Relaxed crystal structures

Ge2Sb2Te4S (P-3m1), relaxed in HSE06+D3:
{"group": "P-3m1", "cell": {"a": 4.094, "c": 16.479}, "sites": [["Ge", "2d", "1/3", "2/3", 0.0839], ["Sb", "2c", 0, 0, 0.3089], ["Te", "2d", "1/3", "2/3", 0.4138], ["Te", "2d", "1/3", "2/3", 0.8147], ["S", "1a", 0, 0, 0]]}

Sn2Sb2Se4S (P-3m1), relaxed in HSE06+D3:
{"group": "P-3m1", "cell": {"a": 4.025, "c": 16.191}, "sites": [["Sn", "2d", "1/3", "2/3", 0.1035], ["Sb", "2c", 0, 0, 0.327], ["Se", "2d", "1/3", "2/3", 0.4184], ["Se", "2d", "1/3", "2/3", 0.7881], ["S", "1a", 0, 0, 0]]}

Sn2Sb2Te4Se (P-3m1), relaxed in HSE06+D3:
{"group": "P-3m1", "cell": {"a": 4.241, "c": 17.028}, "sites": [["Sn", "2d", "1/3", "2/3", 0.0987], ["Sb", "2c", 0, 0, 0.3231], ["Te", "2d", "1/3", "2/3", 0.4199], ["Te", "2d", "1/3", "2/3", 0.792], ["Se", "1a", 0, 0, 0]]}
